Relaxed point defects in GeIn3Ir5PtS4 (P2)

Each is one defect in a periodic cell, named by the atoms that it adds and removes. Nearby atoms may have rearranged, and its site needn't be the most stable one. Unless it was free, the lattice is the bulk crystal's, which may come from another functional.

One interstitial S atom (Ge4In12Ir20Pt4S17, charge +4), relaxed in r2SCAN:
57
Lattice="0 -11.2192 0 3.1343 -5.6096 9.2092 -9.7334 -5.6096 0.0187" pbc="T T T"
Ir -7.239 -9.746 0.054
Ir -2.527 -9.74 0.065
In -4.9 -8.419 0.065
Ir -7.579 -6.884 0.057
Ir -7.251 -15.27 0.234
S -8.641 -13.823 1.493
S -3.251 -11.245 1.64
S -3.23 -5.617 1.633
S -8.215 -8.441 1.672
S -6.535 -14.373 2.324
In -6.524 -11.197 2.322
In -1.779 -8.405 2.346
In -6.521 -5.94 2.324
In -1.526 -2.803 2.282
S -0.078 -11.228 2.997
S -4.833 -8.439 2.975
S -0.059 -5.636 2.989
S -4.409 -13.83 3.142
Ir -5.791 -15.269 4.406
Pt -8.14 -16.916 4.645
Ir -1.13 -12.53 4.631
Pt -8.141 -11.321 4.645
Ir -0.784 -9.77 4.635
Ir -5.803 -9.747 4.595
In -8.141 -8.421 4.589
Ir -5.462 -6.884 4.593
Ir -0.782 -4.132 4.568
Ge -3.254 -16.893 4.748
Ir -5.355 -12.469 4.707
Ge -3.246 -11.146 4.713
Ir -3.29 -8.684 4.684
Ir -1.08 -6.908 4.655
In 1.525 -8.38 4.797
Ir -3.237 -14.42 4.94
S -6.417 -16.715 6.173
S -6.498 -11.196 6.279
S -1.688 -8.43 6.295
S -1.487 -14.022 6.361
In -0.09 -11.203 6.919
In -4.961 -8.397 6.877
In -0.087 -5.639 6.918
In -4.942 -14.003 6.977
S 1.306 -14.02 7.479
S 1.507 -8.428 7.542
S -3.408 -16.801 7.576
S -3.49 -11.108 7.683
Ir -6.674 -20.041 8.911
In -1.701 -8.379 9.043
Ir -4.555 -18.077 9.14
Ge 3.076 -11.143 9.095
Ge 3.085 -5.682 9.088
Pt -1.766 -16.929 9.207
Ir -6.617 -14.292 9.164
Ir 0.957 -12.526 9.204
Pt -1.766 -11.304 9.21
Ir 0.61 -9.766 9.208
Ir 0.907 -6.905 9.183

One interstitial S atom (Ge4In12Ir20Pt4S17, charge -2), loosely relaxed in r2SCAN:
57
Lattice="0 -11.2192 0 3.1343 -5.6096 9.2092 -9.7334 -5.6096 0.0187" pbc="T T T"
Ir -2.473 -9.717 0.025
In -4.831 -8.393 0.029
Ir -7.488 -6.941 0.02
S -8.056 -14.051 1.592
S -3.164 -11.217 1.626
S -8.143 -8.481 1.619
S -3.261 -5.607 1.564
S 0.688 -5.869 2.105
In -1.681 -13.933 2.305
In -6.356 -11.157 2.293
In -1.565 -8.402 2.299
In -6.473 -5.612 2.29
S -0.086 -11.212 2.935
S -4.82 -14.054 2.979
S -4.78 -8.393 2.98
S -1.016 -5.399 3.05
In -8.126 -13.931 4.523
Ir -5.794 -9.749 4.537
Ir -0.712 -9.689 4.543
In -8.138 -8.459 4.501
Pt -8.171 -16.946 4.58
Ir -5.811 -15.379 4.596
Ir -5.527 -12.545 4.583
Ir -1.126 -12.463 4.604
Ir -5.505 -6.933 4.635
Ir -3.29 -14.293 4.709
Ge -3.324 -11.191 4.72
Ir -3.248 -8.691 4.696
Ir -0.774 -15.269 4.792
Ir -1.207 -6.817 4.781
Pt 1.531 -5.68 4.815
Ge -3.405 -16.796 4.943
S -6.557 -16.842 6.232
S -6.328 -11.191 6.336
S -1.626 -8.486 6.32
S -1.704 -13.884 6.354
In -4.982 -14.03 6.903
In -0.045 -11.191 6.879
In -4.936 -8.485 6.89
In -0.003 -16.789 6.95
S -3.321 -16.822 7.532
S 1.577 -14.039 7.534
S -3.442 -11.27 7.494
S 1.539 -8.406 7.516
Ir -4.239 -18.221 9.092
Ge -6.545 -16.829 9.119
Ir -6.576 -14.283 9.147
Pt -1.719 -11.323 9.096
Ge -6.516 -11.209 9.103
Ir -6.544 -19.929 9.174
Pt -1.651 -16.926 9.17
Ir -4.026 -15.361 9.151
Ir 0.946 -12.51 9.162
Ir -4.037 -9.816 9.205
Ir 0.618 -9.719 9.2
In -1.723 -8.421 9.206
Ir 1.017 -6.878 9.184

One interstitial S atom (Ge4In12Ir20Pt4S17, charge -4), loosely relaxed in r2SCAN:
57
Lattice="0 -11.2192 0 3.1343 -5.6096 9.2092 -9.7334 -5.6096 0.0187" pbc="T T T"
Ir -9.715 -14.381 0.019
Ge -9.706 -11.208 0.037
Ir -2.562 -9.722 0.034
In -4.839 -8.338 0.018
Ge -9.659 -5.641 0.055
Ir -2.484 -4.092 0.08
Pt -4.776 -5.662 0.301
S -3.442 -11.255 1.491
S -8.063 -14.089 1.592
S -8.021 -8.385 1.589
S -2.909 -5.602 1.823
In -6.553 -11.186 2.248
In -1.638 -13.966 2.299
In -1.486 -8.489 2.335
In -6.449 -5.625 2.325
S 0.336 -11.669 2.624
S -0.324 -5.551 2.885
S -4.869 -13.978 2.966
S -4.877 -8.449 3.021
S -2.321 -10.93 3.861
Pt 1.493 -5.525 4.396
Pt -8.142 -16.768 4.54
Ir -0.816 -12.549 4.51
In 1.545 -8.396 4.542
Ir -5.725 -18.236 4.635
Ir -5.65 -15.431 4.585
Ir -0.909 -15.333 4.631
In 1.576 -13.993 4.649
Ir -5.898 -12.648 4.585
Ir -0.874 -6.931 4.65
Ge -3.326 -5.641 4.618
Ir -3.312 -13.862 4.683
Ir -5.769 -9.822 4.691
Ir -3.266 -8.298 4.655
Ir -0.775 -9.674 4.849
Ge -3.97 -11.363 5.273
S -6.506 -16.786 6.269
S -1.648 -13.871 6.265
S -6.737 -11.241 6.323
S -1.714 -8.245 6.37
In -4.976 -14.07 6.905
In -4.976 -8.443 6.915
In -0.016 -5.558 6.864
In -0.044 -11.135 6.989
S -3.551 -16.837 7.394
S -3.16 -11.229 7.498
S 1.545 -14.043 7.578
S 1.571 -8.43 7.593
Pt -1.767 -16.937 8.94
Ir -4.256 -12.538 9.109
Ir -3.997 -9.769 9.122
Ir -4.417 -18.13 9.179
Ir -3.999 -15.369 9.182
Ir -6.52 -14.318 9.213
Ir 0.97 -12.495 9.186
In -1.698 -8.397 9.209
Ir 0.976 -6.862 9.193

One interstitial S atom (Ge4In12Ir20Pt4S17, charge +3, atomic moments summing to 0.9 μB), relaxed in r2SCAN:
57
Lattice="0 -11.2192 0 3.1343 -5.6096 9.2092 -9.7334 -5.6096 0.0187" pbc="T T T"
In -4.9 -8.414 0.049
Ir -7.573 -6.887 0.041
Ir -2.187 -6.892 0.013
Ir -2.531 -4.138 0.009
Ir -7.241 -15.275 0.129
Ir -7.236 -9.746 0.05
Ir -2.537 -9.725 0.061
S -8.635 -13.835 1.507
S -3.242 -11.235 1.639
S -3.242 -5.598 1.644
S -8.202 -8.435 1.673
S -6.548 -14.43 2.326
In -6.522 -11.218 2.321
In -1.763 -8.39 2.336
In -6.519 -5.924 2.322
In -1.548 -2.787 2.293
S -0.07 -11.215 2.985
S -4.844 -8.434 2.974
S -0.07 -5.626 2.987
S -4.425 -13.851 3.131
Ir -5.791 -15.27 4.506
Pt -8.143 -16.92 4.64
Ir -0.765 -15.336 4.572
Ir -1.123 -12.512 4.615
Pt -8.142 -11.327 4.63
Ir -0.78 -9.754 4.62
Ir -5.805 -9.746 4.598
In -8.138 -8.416 4.603
Ir -5.467 -6.884 4.604
Ir -5.352 -12.467 4.693
Ge -3.241 -11.153 4.684
Ir -3.292 -8.684 4.672
Ir -1.085 -6.898 4.655
Ge -3.264 -16.895 4.757
In 1.533 -8.383 4.796
Ir -3.234 -14.44 4.93
S -6.446 -16.745 6.199
S -1.493 -14.004 6.35
S -6.501 -11.204 6.268
S -1.689 -8.428 6.287
In -0.088 -11.193 6.918
In -4.955 -8.413 6.882
In -0.084 -5.616 6.917
In -4.951 -14.021 6.972
S 1.317 -13.998 7.494
S 1.513 -8.426 7.549
S -3.407 -16.811 7.586
S -3.461 -11.14 7.654
Ir -6.673 -20.065 8.923
In -1.71 -8.379 9.043
Ge -6.636 -11.295 9.1
Ge 3.07 -11.153 9.14
Ir -4.557 -18.078 9.155
Pt -1.764 -16.932 9.217
Pt -1.765 -11.308 9.213
Ir 3.116 -8.684 9.163
Ir 0.912 -6.895 9.18

One interstitial S atom (Ge4In12Ir20Pt4S17, charge -1, atomic moments summing to 0.8 μB), loosely relaxed in r2SCAN:
57
Lattice="0 -11.2192 0 3.1343 -5.6096 9.2092 -9.7334 -5.6096 0.0187" pbc="T T T"
Ir -2.466 -9.706 0.008
In -4.822 -8.393 0.023
S -8.045 -14.066 1.6
S -3.155 -11.215 1.607
S -8.132 -8.471 1.633
S -3.273 -5.59 1.554
In -1.668 -13.918 2.293
In -6.277 -11.157 2.27
In -1.582 -8.409 2.303
S 0.692 -5.913 2.254
In -6.472 -5.612 2.286
S -0.084 -11.208 2.934
S -4.81 -14.062 2.985
S -4.804 -8.392 2.976
S -1.084 -5.4 3.051
In -8.138 -8.441 4.538
Pt -8.167 -16.938 4.577
Ir -5.797 -15.378 4.616
In -8.13 -13.984 4.554
Ir -5.516 -12.538 4.587
Ir -1.13 -12.464 4.598
Ir -5.792 -9.754 4.576
Ir -0.729 -9.7 4.55
Ir -5.511 -6.932 4.645
Pt 1.544 -5.71 4.592
Ir -3.279 -14.287 4.714
Ge -3.32 -11.2 4.722
Ir -3.264 -8.708 4.673
Ir -0.772 -15.27 4.794
Ir -1.251 -6.82 4.794
Ge -3.423 -16.788 4.969
S -6.557 -16.842 6.246
S -6.467 -11.21 6.258
S -1.656 -8.498 6.317
S -1.692 -13.879 6.355
In -4.967 -14.025 6.915
In -0.031 -11.183 6.88
In -4.933 -8.47 6.899
In 0.029 -5.572 6.904
S -3.329 -16.816 7.541
S 1.592 -14.015 7.537
S -3.421 -11.279 7.488
S 1.569 -8.407 7.512
Ir -4.247 -18.208 9.114
Pt -1.636 -16.923 9.143
Pt -1.72 -11.324 9.09
Ge -6.52 -11.197 9.145
Ir -6.539 -19.917 9.189
Ge -6.509 -16.829 9.152
Ir -4.023 -15.36 9.171
Ir -6.573 -14.307 9.176
Ir -4.371 -12.55 9.222
Ir 0.972 -12.487 9.178
Ir -4.044 -9.811 9.183
Ir 0.612 -9.705 9.19
In -1.729 -8.416 9.186
Ir 1.028 -6.868 9.158

Ir in place of one In atom (Ge4In11Ir21Pt4S16, charge -2, atomic moments summing to 1.8 μB), loosely relaxed in r2SCAN:
56
Lattice="0 -11.2192 0 3.1343 -5.6096 9.2092 -9.7334 -5.6096 0.0187" pbc="T T T"
Ir -7.668 -12.404 0.018
Ir -9.673 -8.677 0.034
Ir -2.23 -6.94 0.017
Ir 0.006 -8.708 0.075
Ir -7.608 -6.799 0.056
Ge -0.077 -5.568 0.115
Ge -0.034 -11.188 0.155
S -8.056 -13.99 1.645
S -3.294 -11.333 1.575
S -3.252 -5.554 1.6
S -8.085 -8.385 1.679
In -6.5 -16.782 2.279
In -6.507 -11.189 2.277
In -1.683 -8.429 2.327
In -1.662 -2.808 2.295
S -4.852 -14.019 2.92
S -0.154 -11.158 2.962
S -4.851 -8.391 2.956
S -0.142 -5.631 2.959
Pt -8.184 -16.93 4.565
Ir -5.817 -15.348 4.569
Ir -0.78 -15.313 4.573
Ir -3.312 -14.315 4.635
In -8.137 -13.996 4.595
Ir -5.492 -12.519 4.596
Ir -1.169 -12.463 4.606
Pt -8.181 -11.31 4.575
Ge -3.326 -11.205 4.625
Ir -5.806 -9.737 4.594
Ir -3.274 -8.741 4.63
In -8.152 -8.401 4.592
Ir -5.463 -6.894 4.627
Ge -3.317 -16.808 4.708
Ir -0.744 -9.669 4.687
Ir -1.176 -6.868 4.673
S -6.553 -16.81 6.217
S -6.539 -11.204 6.225
S -1.691 -14.008 6.25
S -1.711 -8.4 6.368
In -5.001 -19.601 6.915
In -0.096 -16.834 6.918
In -4.937 -13.986 6.917
In -0.073 -11.22 6.907
S 1.661 -8.42 7.519
S -3.472 -16.802 7.564
S 1.579 -14.063 7.582
S -3.44 -11.203 7.569
Ir -1.573 -8.488 8.618
Ir -4.017 -20.818 9.112
Pt -1.818 -16.987 9.146
Ir 0.63 -15.438 9.209
Ir -4.011 -15.245 9.186
In -1.653 -14.004 9.203
Pt -1.763 -11.289 9.166
Ir 0.706 -9.747 9.151
Ir 0.978 -6.975 9.183

Ir in place of one In atom (Ge4In11Ir21Pt4S16, charge -4), loosely relaxed in r2SCAN:
56
Lattice="0 -11.2192 0 3.1343 -5.6096 9.2092 -9.7334 -5.6096 0.0187" pbc="T T T"
Pt -4.86 -11.272 0.034
In -4.893 -8.365 0.033
Ir -7.567 -6.877 0.024
Pt -4.89 -5.662 0.036
Ir -2.556 -4.078 0.043
Ir -7.285 -15.299 0.095
In -4.909 -13.947 0.134
Ir -7.568 -12.485 0.058
Ir -2.228 -12.423 0.061
S -8.181 -8.413 1.642
S -3.154 -5.678 1.609
S -8.372 -13.997 1.689
S -2.897 -10.902 1.733
Ir -0.885 -9.695 1.939
In -6.528 -16.768 2.336
In -1.681 -14.001 2.317
In -6.465 -11.168 2.282
S -4.88 -14.011 2.982
S -0.003 -11.406 3.012
S -4.724 -8.353 2.965
S -0.206 -5.696 2.991
Ir -5.809 -9.696 4.511
In -8.161 -8.389 4.531
Ir -5.866 -15.291 4.617
Ir -0.798 -15.321 4.566
Ir -5.473 -12.468 4.598
Pt -8.184 -11.293 4.556
Ge -3.301 -11.15 4.608
In 1.521 -8.368 4.565
Ir -5.483 -6.858 4.568
Ir -3.327 -14.306 4.666
Ir -1.167 -12.483 4.676
Pt 1.556 -11.289 4.7
Ir -0.796 -9.69 4.673
Ge -3.303 -16.809 4.806
Ir -3.294 -8.669 4.76
Ir -1.131 -6.884 4.777
S -6.531 -11.151 6.191
S -6.45 -16.795 6.301
S -1.722 -14.049 6.29
S -1.685 -8.444 6.374
In -0.141 -16.802 6.913
In -4.988 -13.987 6.925
In -0.137 -11.125 6.909
In -4.925 -8.385 6.874
S 1.482 -13.924 7.365
S -3.425 -16.82 7.527
S -3.429 -11.141 7.629
S 1.464 -8.33 7.59
Ir -6.618 -19.768 8.922
Ir 0.579 -15.239 8.997
Ir 0.92 -12.438 9.034
Ge -6.613 -16.787 9.094
Ge 3.119 -16.725 9.203
Ir -4.09 -15.326 9.206
Ir 3.104 -8.67 9.178

Ir in place of one In atom (Ge4In11Ir21Pt4S16, charge -1, atomic moments summing to 2.8 μB), loosely relaxed in r2SCAN:
56
Lattice="0 -11.2192 0 3.1343 -5.6096 9.2092 -9.7334 -5.6096 0.0187" pbc="T T T"
Ir -2.512 -9.768 0.015
Ir -9.721 -8.723 0.05
Ir -2.199 -6.894 0.017
Ir -7.603 -6.836 0.041
Ge -0.025 -11.183 0.111
Ir 0.011 -8.7 0.05
Ge -0.033 -5.597 0.107
S -3.267 -11.294 1.596
S -3.25 -5.535 1.607
S -8.069 -14.012 1.653
S -8.115 -8.403 1.675
In -6.512 -16.796 2.288
In -6.505 -11.197 2.277
In -1.674 -8.42 2.334
In -1.663 -2.806 2.296
S -4.861 -14.021 2.915
S -0.144 -11.157 2.967
S -4.837 -8.398 2.95
S -0.139 -5.633 2.97
Pt -8.175 -16.926 4.571
Ir -5.813 -15.347 4.574
Ir -0.779 -15.324 4.596
Ir -3.309 -14.308 4.619
In -8.14 -14.001 4.612
Ir -5.489 -12.517 4.587
Ir -1.151 -12.471 4.61
Pt -8.175 -11.313 4.578
Ge -3.318 -11.208 4.626
Ir -5.807 -9.738 4.58
Ir -3.281 -8.736 4.646
In -8.155 -8.401 4.584
Ir -5.465 -6.897 4.61
Ge -3.313 -16.803 4.687
Ir -0.75 -9.683 4.687
Ir -1.171 -6.88 4.67
S -6.535 -16.819 6.22
S -6.525 -11.203 6.222
S -1.705 -14.006 6.255
S -1.726 -8.401 6.37
In -4.995 -19.62 6.906
In -0.056 -16.805 6.904
In -4.946 -14.008 6.911
In -0.048 -11.22 6.895
S 1.632 -8.409 7.525
S -3.438 -16.807 7.566
S 1.571 -14.031 7.579
S -3.428 -11.224 7.564
Ir -1.68 -8.429 8.665
Ir -4.039 -20.882 9.142
Pt -1.762 -16.961 9.144
Ir 0.617 -9.712 9.132
Ir -4.464 -18.065 9.219
Ir -4.038 -15.283 9.196
In -1.685 -13.993 9.205
Pt -1.753 -11.275 9.17
Ir 0.966 -6.932 9.175

Ir in place of one Ge atom (Ge3In12Ir21Pt4S16, charge +1), relaxed in r2SCAN:
56
Lattice="0 -11.2192 0 3.1343 -5.6096 9.2092 -9.7334 -5.6096 0.0187" pbc="T T T"
Ir -2.465 -4.081 0.04
In -4.89 -14.006 0.058
Ir -7.409 -12.658 0.055
Pt -4.892 -11.218 0.077
Ir -7.465 -9.873 0.053
In -4.917 -8.439 0.064
S -8.22 -14.149 1.64
S -3.165 -11.191 1.637
S -8.213 -8.347 1.643
S -3.175 -5.598 1.644
In -1.66 -13.989 2.294
In -1.66 -8.4 2.295
In -6.498 -5.594 2.307
In -6.52 -11.202 2.381
S -0.08 -11.208 2.934
S -4.906 -13.951 3.007
S -4.924 -8.442 2.998
S -0.014 -5.608 2.98
Ge -3.287 -5.595 4.523
Ir -5.85 -15.296 4.627
Ir -0.772 -15.35 4.584
Ir -3.3 -14.333 4.615
In 1.549 -13.996 4.581
Ir -1.124 -12.51 4.576
Pt 1.558 -11.309 4.596
Ir -0.804 -9.742 4.583
Ir -3.316 -8.706 4.63
In 1.534 -8.398 4.595
Ir -5.466 -6.851 4.596
Ir -1.121 -6.892 4.585
Ir -5.445 -12.458 4.706
Ge -3.276 -11.194 4.653
Ir -5.854 -9.701 4.717
Pt 1.586 -5.718 4.704
S -1.698 -14.026 6.25
S -6.513 -16.801 6.253
S -1.706 -8.397 6.257
S -6.498 -11.199 6.408
In -4.888 -19.557 6.905
In -0.196 -16.788 6.902
In -4.901 -14.11 6.909
In -0.059 -11.178 6.893
S 1.495 -13.973 7.512
S -3.293 -11.248 7.532
S 1.47 -8.394 7.509
S -3.38 -16.856 7.614
Ir -6.553 -11.243 8.688
Ir -6.574 -19.832 9.068
Ir -4.245 -12.631 9.126
Ir 3.074 -8.336 9.143
Ir 0.795 -6.876 9.104
Ge -6.484 -16.864 9.172
Ir 0.69 -15.315 9.209
Ir 1.05 -12.444 9.203
Pt -1.675 -11.301 9.197
Ir -4.184 -9.892 9.188

Ir in place of one Ge atom (Ge3In12Ir21Pt4S16, charge -1, atomic moments summing to 1.9 μB), loosely relaxed in r2SCAN:
56
Lattice="0 -11.2192 0 3.1343 -5.6096 9.2092 -9.7334 -5.6096 0.0187" pbc="T T T"
Ir -2.433 -12.597 0.009
Ir -7.419 -15.528 0.06
Ir -9.679 -13.941 0.091
Ir -2.386 -9.813 0.051
Ge -0.091 -5.626 0.058
Ir -0.004 -2.519 0.112
Ir -0.07 -11.122 0.502
S -3.301 -11.215 1.65
S -3.219 -5.603 1.617
S -8.043 -14.027 1.696
S -8.104 -8.442 1.684
In -1.673 -14.034 2.311
In -6.531 -11.213 2.297
In -1.66 -8.357 2.29
In -6.474 -5.615 2.302
S -0.106 -11.176 2.824
S -0.108 -5.579 2.949
S -4.891 -14.035 2.968
S -4.88 -8.39 2.955
Pt -8.189 -16.943 4.547
Ir -1.15 -12.458 4.528
Ir -0.749 -9.709 4.535
In -8.136 -19.617 4.639
Ir -5.832 -15.341 4.638
Ir -0.742 -15.306 4.616
Ir -3.296 -14.335 4.605
In -8.155 -14.007 4.615
Ir -5.472 -12.501 4.621
Pt -8.158 -11.326 4.578
Ge -3.312 -11.203 4.565
Ir -5.804 -9.735 4.612
Ir -3.288 -8.726 4.594
Ir -5.48 -6.888 4.623
Ir -1.151 -6.864 4.599
Ge -3.314 -16.812 4.654
S -1.698 -13.962 6.229
S -1.691 -8.422 6.235
S -6.566 -16.829 6.261
S -6.532 -11.205 6.253
In -0.086 -16.796 6.907
In -4.96 -14.03 6.925
In -0.061 -11.203 6.857
In -4.929 -8.441 6.924
S -3.43 -16.837 7.551
S 1.621 -14.08 7.576
S -3.426 -11.244 7.575
S 1.619 -8.329 7.569
In -1.687 -13.978 9.142
Ir 0.762 -12.606 9.142
Ir -4.073 -18.337 9.186
Pt -1.785 -16.711 9.194
Ir -4.516 -15.587 9.206
Ir -4.098 -12.732 9.208
Pt -1.714 -11.143 9.155
Ir 0.893 -9.83 9.203
In -1.681 -8.407 9.152

Ir in place of one Ge atom (Ge3In12Ir21Pt4S16, charge -3, atomic moments summing to 1.9 μB), relaxed in r2SCAN:
56
Lattice="0 -11.2192 0 3.1343 -5.6096 9.2092 -9.7334 -5.6096 0.0187" pbc="T T T"
Ir -2.458 -12.603 0.027
Ir -2.463 -9.828 0.033
Ir -7.203 -7.135 0.013
Ir -7.425 -15.524 0.063
Ir -9.645 -13.828 0.052
Ir 0.007 -2.55 0.088
Ir -0.12 -11.069 0.574
S -3.203 -5.598 1.616
S -8.044 -14.014 1.691
S -3.321 -11.227 1.668
S -8.109 -8.454 1.674
In -1.663 -14.019 2.295
In -6.55 -11.219 2.297
In -1.631 -8.39 2.254
In -6.498 -5.619 2.3
S -0.091 -11.171 2.83
S -0.125 -5.577 2.947
S -4.894 -14.036 2.977
S -4.863 -8.389 2.961
Ir -1.151 -12.439 4.523
Ir -0.738 -9.703 4.522
In -8.135 -19.614 4.648
Ge -3.311 -16.81 4.642
Ir -5.835 -15.343 4.636
Ir -0.741 -15.293 4.605
Ir -3.296 -14.337 4.612
In -8.15 -14.002 4.609
Ir -5.467 -12.505 4.633
Pt -8.175 -11.326 4.575
Pt 1.554 -11.34 4.565
Ge -3.313 -11.213 4.567
Ir -5.811 -9.742 4.593
Ir -3.287 -8.739 4.611
Ir -5.474 -6.896 4.629
Ir -1.16 -6.869 4.595
S -1.694 -13.956 6.229
S -1.681 -8.427 6.241
S -6.541 -16.832 6.287
S -6.541 -11.197 6.255
In -0.089 -16.795 6.908
In -4.957 -14.018 6.937
In -0.056 -11.202 6.864
In -4.922 -8.454 6.932
S -3.419 -16.848 7.547
S 1.607 -14.086 7.595
S -3.43 -11.249 7.588
S 1.61 -8.309 7.569
In -1.699 -13.985 9.141
Ir 0.728 -12.624 9.146
Ir -4.019 -18.34 9.2
Pt -1.799 -16.724 9.21
Ir -4.514 -15.598 9.193
Ge 3.056 -11.254 9.165
Pt -1.71 -11.127 9.155
Ir 0.914 -9.842 9.183
In -1.66 -8.418 9.158

Ir in place of one Ge atom (Ge3In12Ir21Pt4S16, charge -2, atomic moments summing to 0.9 μB), loosely relaxed in r2SCAN:
56
Lattice="0 -11.2192 0 3.1343 -5.6096 9.2092 -9.7334 -5.6096 0.0187" pbc="T T T"
Ir -2.424 -12.592 0.012
Ir -2.468 -9.809 0.025
Ge -0.097 -5.645 0.041
Ir -7.458 -15.557 0.077
Ir -9.647 -13.866 0.083
Ir 0.011 -2.479 0.128
Ir -0.147 -11.062 0.563
S -3.327 -11.229 1.648
S -3.219 -5.591 1.613
S -8.029 -14.025 1.701
S -8.09 -8.442 1.683
In -1.666 -14.028 2.312
In -6.542 -11.219 2.289
In -1.638 -8.38 2.264
In -6.487 -5.618 2.299
S -0.109 -11.176 2.828
S -4.866 -8.388 2.948
S -0.123 -5.575 2.948
S -4.883 -14.041 2.974
Ir -1.159 -12.448 4.527
Ir -0.736 -9.709 4.53
Pt -8.182 -16.951 4.568
Ge -3.313 -16.813 4.649
Ir -5.83 -15.347 4.634
Ir -0.736 -15.3 4.618
Ir -3.295 -14.334 4.615
In -8.149 -14.007 4.609
Ir -5.478 -12.506 4.621
Pt -8.164 -11.326 4.565
Ge -3.318 -11.208 4.551
Ir -5.801 -9.739 4.592
Ir -3.28 -8.735 4.589
Ir -5.477 -6.896 4.62
Ir -1.156 -6.869 4.598
In -8.13 -19.616 4.657
S -1.692 -13.958 6.235
S -6.536 -11.198 6.246
S -1.688 -8.427 6.236
S -6.549 -16.837 6.271
In -0.085 -16.799 6.904
In -4.961 -14.033 6.93
In -0.052 -11.201 6.861
In -4.922 -8.452 6.926
S -3.444 -16.843 7.553
S 1.622 -14.076 7.598
S -3.441 -11.244 7.581
S 1.643 -8.314 7.571
In -1.681 -13.982 9.123
Ir 0.752 -12.602 9.146
Pt -1.721 -11.129 9.148
Ir -4.023 -18.358 9.193
Pt -1.801 -16.726 9.189
Ir -4.547 -15.61 9.209
Ir -4.055 -12.766 9.195
Ir 0.906 -9.82 9.199
In -1.654 -8.414 9.152

Ir in place of one S atom (Ge4In12Ir21Pt4S15, charge -1), relaxed in r2SCAN:
56
Lattice="0 -11.2192 0 3.1343 -5.6096 9.2092 -9.7334 -5.6096 0.0187" pbc="T T T"
In -4.845 -13.982 0.033
Ir -2.496 -9.717 0.01
Ir -2.519 -4.103 0.029
Ir -2.204 -12.497 0.095
In -4.839 -8.344 0.083
Pt -4.899 -5.669 0.083
Ge -0.088 -10.998 0.24
Ir -7.663 -6.777 0.168
S -8.127 -13.916 1.624
S -3.261 -11.167 1.659
S -8.261 -8.407 1.708
S -3.2 -5.588 1.673
In -6.528 -11.14 2.31
In -1.588 -8.466 2.296
In -6.633 -16.748 2.393
In -1.666 -14.01 2.368
Ir 0.197 -11.889 2.445
S -4.877 -14.017 2.974
S -4.877 -8.358 2.974
S -0.101 -5.598 2.97
Ir -0.753 -9.877 4.426
In 1.523 -8.435 4.495
Ir -0.779 -15.365 4.642
Ir -5.845 -15.31 4.625
In 1.547 -14.004 4.626
Ir -5.463 -12.472 4.602
Pt -8.165 -11.331 4.62
Ge -3.261 -11.221 4.567
Ir -5.84 -9.706 4.591
Ir -3.289 -8.746 4.621
Ir -1.112 -6.927 4.614
Ir -5.461 -18.093 4.66
Ge -3.283 -16.823 4.675
Ir -3.301 -14.315 4.655
Ir -1.11 -12.473 4.707
Pt 1.512 -11.336 4.681
S -1.596 -8.567 6.137
S -6.505 -11.19 6.244
S -6.512 -16.797 6.276
S -1.71 -14.046 6.293
In -4.981 -13.96 6.927
In -0.113 -11.211 6.946
In -4.899 -8.406 6.895
In -0.049 -5.622 6.917
S 1.519 -14.002 7.539
S -3.381 -16.732 7.556
S 1.507 -8.36 7.575
S -3.428 -11.25 7.664
Ge -6.629 -16.807 9.048
Ir -4.076 -20.857 9.18
Ir -6.588 -19.765 9.188
Ir -4.403 -17.996 9.206
Pt -1.732 -16.88 9.186
Ir -4.052 -15.232 9.205
Ir -6.586 -14.339 9.16
Ir 0.912 -12.484 9.197

Ir in place of one S atom (Ge4In12Ir21Pt4S15, charge -3), loosely relaxed in r2SCAN:
56
Lattice="0 -11.2192 0 3.1343 -5.6096 9.2092 -9.7334 -5.6096 0.0187" pbc="T T T"
Ir -2.578 -9.68 0.037
In -4.883 -8.39 0.014
Pt -4.793 -5.684 0.018
Ir -7.197 -4.16 0.022
Ir -2.47 -4.087 0.049
Ir -9.708 -14.276 0.06
In -4.835 -14.015 0.06
Ir -2.123 -12.453 0.127
Ge -9.516 -16.83 0.299
S -8.071 -13.971 1.638
S -8.129 -8.487 1.612
S -3.129 -5.621 1.639
S -3.091 -11.109 1.777
In -6.568 -16.821 2.312
In -6.445 -11.202 2.29
In -1.557 -13.977 2.368
Ir -0.87 -11.122 2.424
In -1.557 -8.379 2.354
S -4.87 -14.05 2.996
S -4.854 -8.366 3.015
S -0.119 -5.612 2.979
Pt 1.387 -11.279 4.281
In -8.182 -19.552 4.529
Ir -5.609 -18.109 4.641
Ir -5.888 -15.333 4.643
Ir -0.752 -15.335 4.625
Ir -5.466 -12.49 4.618
Pt -8.163 -11.336 4.597
Ir -5.854 -9.724 4.597
In 1.492 -8.44 4.55
Ir -3.31 -14.322 4.676
Ir -1.133 -12.463 4.702
Ir -0.841 -9.767 4.698
Ir -3.346 -8.669 4.737
Ir -1.142 -6.885 4.662
Ge -3.378 -16.823 4.822
Ge -3.292 -11.177 4.772
S -6.529 -11.214 6.246
S -6.686 -16.793 6.28
S -1.695 -14.033 6.286
S -1.701 -8.391 6.344
In -4.998 -19.653 6.927
In -0.052 -16.786 6.949
In -4.966 -14.034 6.897
In 0.045 -11.18 6.878
S -3.324 -16.84 7.48
S 1.577 -14.068 7.555
S -3.318 -11.227 7.581
S 1.496 -8.315 7.583
Ge -6.525 -16.783 8.878
Ir -4.318 -18.159 9.136
Ir -6.561 -14.266 9.131
Ir 1.003 -12.478 9.145
Pt -1.697 -16.948 9.185
Ir -4.072 -15.41 9.174
Ir -4.289 -12.586 9.211
